Relaxed structures: Pnma NiGe(001) on R-3 CaPdF6(01-12)

5 cells of NiGe(001) on 3 of CaPdF6(01-12), with [100] along [2-1-10]; the film is strained by −0.1% and −4.8% in the plane and +3.7% along its normal. The learned potential PET-MAD placed the film on the substrate, for up to three pairs of terminations. DFT then relaxed up to 6 Å on each side of the interface, with the rest of the substrate held and the rest of the film rigid, and the same atoms of each slab alone.

The interface (15 Ca, 90 F, 40 Ge, 40 Ni and 15 Pd atoms), relaxed in r2SCAN+rVV10:
200
Lattice="5.058 0 0 0 17.1128 0 0 0 44.8" pbc="T T F"
F 3.435 5.679 7.219
F 3.435 11.383 7.219
F 3.435 17.087 7.219
F 1.038 0.579 8.236
F 1.858 3.657 8.21
F 1.038 6.283 8.236
F 1.858 9.361 8.21
F 1.038 11.988 8.236
F 1.858 15.066 8.21
Pd 2.579 5.327 8.852
Pd 2.579 11.031 8.852
Pd 2.579 16.736 8.852
Ca 0.094 2.443 8.979
Ca 0.094 8.148 8.979
Ca 0.094 13.852 8.979
F 3.281 1.287 9.495
F 4.114 4.363 9.463
F 3.281 6.991 9.495
F 4.114 10.067 9.463
F 3.281 12.695 9.495
F 4.114 15.772 9.463
F 1.732 4.961 10.566
F 1.732 10.665 10.566
F 1.732 16.369 10.566
F 0.887 2.137 11.009
F 0.887 7.841 11.009
F 0.887 13.546 11.009
F 3.529 2.762 12.004
F 3.529 8.467 12.004
F 3.529 14.171 12.004
F 4.367 0.155 12.054
F 4.367 5.86 12.054
F 4.367 11.564 12.054
Pd 0 1.829 12.676
Ca 2.529 4.681 12.676
Pd 0 7.533 12.676
Ca 2.529 10.385 12.676
Pd 0 13.237 12.676
Ca 2.529 16.09 12.676
F 1.544 0.909 13.336
F 0.689 3.507 13.289
F 1.544 6.614 13.336
F 0.689 9.211 13.289
F 1.544 12.318 13.336
F 0.689 14.915 13.289
F 4.203 1.52 14.361
F 4.203 7.224 14.361
F 4.203 12.928 14.361
F 3.384 4.38 14.755
F 3.384 10.085 14.755
F 3.384 15.789 14.755
F 1.84 2.394 15.827
F 0.985 4.991 15.779
F 1.84 8.098 15.827
F 0.985 10.695 15.779
F 1.84 13.802 15.827
F 0.985 16.399 15.779
Ca 0 1.219 16.439
Pd 2.529 4.071 16.439
Ca 0 6.924 16.439
Pd 2.529 9.776 16.439
Ca 0 12.628 16.439
Pd 2.529 15.48 16.439
F 3.218 0.045 17.052
F 4.073 3.152 17.099
F 3.218 5.749 17.052
F 4.073 8.856 17.099
F 3.218 11.453 17.052
F 4.073 14.56 17.099
F 1.674 3.762 18.124
F 1.674 9.467 18.124
F 1.674 15.171 18.124
F 0.855 0.919 18.517
F 0.855 6.623 18.517
F 0.855 12.327 18.517
F 3.514 1.529 19.542
F 3.514 7.234 19.542
F 3.514 12.938 19.542
F 4.369 4.636 19.59
F 4.369 10.34 19.59
F 4.369 16.045 19.59
Pd 0.022 0.573 20.18
Ca 2.541 3.457 20.222
Pd 0.037 6.335 20.209
Ca 2.556 9.158 20.194
Pd 0.021 12.032 20.235
Ca 2.554 14.851 20.188
F 0.712 8.046 20.836
F 0.658 13.741 20.825
F 1.648 16.836 20.756
F 0.705 2.222 20.899
F 1.622 5.392 20.948
F 1.68 11.209 20.938
F 4.423 0.152 21.911
F 4.394 6.033 21.942
F 4.454 11.744 22.09
F 2.886 13.913 22.273
F 2.844 9.665 22.438
F 1.914 3.316 22.657
F 2.378 7.098 23.241
Ca 2.431 11.802 23.156
F 2.129 16.437 23.182
Ca 1.071 1.223 23.292
Ca 1.131 5.322 23.324
F 3.985 1.786 23.591
F 4.116 4.521 23.797
Pd 2.894 14.88 24.002
Pd 2.773 8.75 24.176
Pd 3.305 3.106 24.816
F 3.659 13.217 24.854
F 1.005 12.764 24.973
F 0.407 9.598 25.137
F 2.994 10.588 25.089
F 0.248 16.874 25.101
F 0.775 2.844 25.167
F 0.258 6.477 25.183
F 2.647 1.412 25.729
F 2.779 15.725 25.745
F 2.469 4.672 25.774
F 2.678 7.738 25.847
Ge 4.965 13.104 26.392
Ge 5.038 2.922 26.819
Ge 5.024 6.371 26.934
Ge 0.061 9.729 26.855
Ge 0.066 16.653 26.863
Ni 3.475 11.386 27.298
Ni 3.493 14.955 27.395
Ni 3.473 1.191 27.506
Ni 3.48 4.647 27.487
Ni 3.485 8.098 27.553
Ni 0.883 14.693 27.873
Ni 0.872 11.621 27.962
Ni 0.895 1.259 28.176
Ni 0.891 4.613 28.154
Ni 0.899 8.043 28.226
Ge 2.32 9.845 28.642
Ge 2.481 13.164 28.593
Ge 2.308 16.546 28.646
Ge 2.414 2.927 28.739
Ge 2.399 6.339 28.734
Ge 4.361 11.49 29.64
Ge 4.391 14.87 29.62
Ge 4.311 1.172 29.753
Ge 4.331 4.625 29.766
Ge 4.31 8.085 29.789
Ni 0.839 13.177 30.339
Ni 0.803 2.898 30.431
Ni 0.801 6.351 30.44
Ni 0.81 9.795 30.424
Ni 0.806 16.584 30.426
Ni 3.353 13.187 30.939
Ni 3.318 2.903 31.025
Ni 3.315 6.342 31.029
Ni 3.329 9.838 30.987
Ni 3.335 16.532 30.973
Ge 1.826 1.172 31.711
Ge 1.806 4.623 31.722
Ge 1.824 8.083 31.709
Ge 1.808 11.509 31.72
Ge 1.812 14.862 31.709
Ge 4.901 2.916 32.681
Ge 4.901 6.338 32.681
Ge 4.901 9.761 32.681
Ge 4.901 13.183 32.681
Ge 4.901 16.606 32.681
Ni 3.399 1.206 33.423
Ni 3.399 4.629 33.423
Ni 3.399 8.051 33.423
Ni 3.399 11.474 33.423
Ni 3.399 14.896 33.423
Ni 0.854 1.204 33.974
Ni 0.854 4.627 33.974
Ni 0.854 8.049 33.974
Ni 0.854 11.472 33.974
Ni 0.854 14.894 33.974
Ge 2.353 2.917 34.678
Ge 2.353 6.339 34.678
Ge 2.353 9.762 34.678
Ge 2.353 13.185 34.678
Ge 2.353 16.607 34.678
Ge 4.37 1.204 35.734
Ge 4.37 4.627 35.734
Ge 4.37 8.05 35.734
Ge 4.37 11.472 35.734
Ge 4.37 14.895 35.734
Ni 0.792 2.917 36.388
Ni 0.792 6.339 36.388
Ni 0.792 9.762 36.388
Ni 0.792 13.184 36.388
Ni 0.792 16.607 36.388
Ni 3.286 2.915 36.889
Ni 3.286 6.337 36.889
Ni 3.286 9.76 36.889
Ni 3.286 13.182 36.889
Ni 3.286 16.605 36.889
Ge 1.849 1.203 37.542
Ge 1.849 4.625 37.542
Ge 1.849 8.048 37.542
Ge 1.849 11.47 37.542
Ge 1.849 14.893 37.542

The strained slab of Pnma NiGe(001) alone (40 Ge and 40 Ni atoms), relaxed in r2SCAN+rVV10:
80
Lattice="5.058 0 0 0 17.1128 0 0 0 24" pbc="T T F"
Ge 4.53 2.838 6.545
Ge 4.511 13.273 6.528
Ge 0.105 16.612 6.631
Ge 5.002 6.301 6.875
Ge 5.029 9.826 6.861
Ni 3.473 0.923 7.438
Ni 3.433 4.684 7.396
Ni 3.435 11.418 7.392
Ni 3.474 15.188 7.433
Ni 3.451 8.086 7.486
Ni 0.849 1.445 7.813
Ni 0.861 4.3 7.776
Ni 0.86 11.832 7.762
Ni 0.851 14.656 7.788
Ni 0.854 8.06 8.061
Ge 2.517 2.843 8.55
Ge 2.275 6.293 8.507
Ge 2.257 9.844 8.52
Ge 2.52 13.269 8.546
Ge 2.076 16.607 8.516
Ge 4.42 1.204 9.599
Ge 4.425 4.625 9.558
Ge 4.43 11.494 9.555
Ge 4.433 14.914 9.587
Ge 4.305 8.058 9.683
Ni 0.858 2.921 10.282
Ni 0.819 6.352 10.329
Ni 0.815 9.762 10.339
Ni 0.859 13.197 10.284
Ni 0.814 16.619 10.41
Ni 3.368 2.941 10.877
Ni 3.346 6.283 10.893
Ni 3.344 9.835 10.893
Ni 3.37 13.184 10.871
Ni 3.351 16.609 10.862
Ge 1.865 1.234 11.614
Ge 1.827 4.62 11.619
Ge 1.868 8.056 11.6
Ge 1.831 11.5 11.619
Ge 1.861 14.884 11.615
Ge 4.921 2.924 12.586
Ge 4.921 6.347 12.586
Ge 4.921 9.769 12.586
Ge 4.921 13.192 12.586
Ge 4.921 16.614 12.586
Ni 3.419 1.215 13.327
Ni 3.419 4.637 13.327
Ni 3.419 8.06 13.327
Ni 3.419 11.482 13.327
Ni 3.419 14.905 13.327
Ni 0.875 1.213 13.878
Ni 0.875 4.635 13.878
Ni 0.875 8.058 13.878
Ni 0.875 11.48 13.878
Ni 0.875 14.903 13.878
Ge 2.373 2.926 14.582
Ge 2.373 6.348 14.582
Ge 2.373 9.771 14.582
Ge 2.373 13.193 14.582
Ge 2.373 16.616 14.582
Ge 4.39 1.213 15.638
Ge 4.39 4.636 15.638
Ge 4.39 8.058 15.638
Ge 4.39 11.481 15.638
Ge 4.39 14.903 15.638
Ni 0.812 2.925 16.292
Ni 0.812 6.348 16.292
Ni 0.812 9.77 16.292
Ni 0.812 13.193 16.292
Ni 0.812 16.616 16.292
Ni 3.307 2.924 16.793
Ni 3.307 6.346 16.793
Ni 3.307 9.769 16.793
Ni 3.307 13.191 16.793
Ni 3.307 16.614 16.793
Ge 1.869 1.211 17.446
Ge 1.869 4.634 17.446
Ge 1.869 8.056 17.446
Ge 1.869 11.479 17.446
Ge 1.869 14.902 17.446
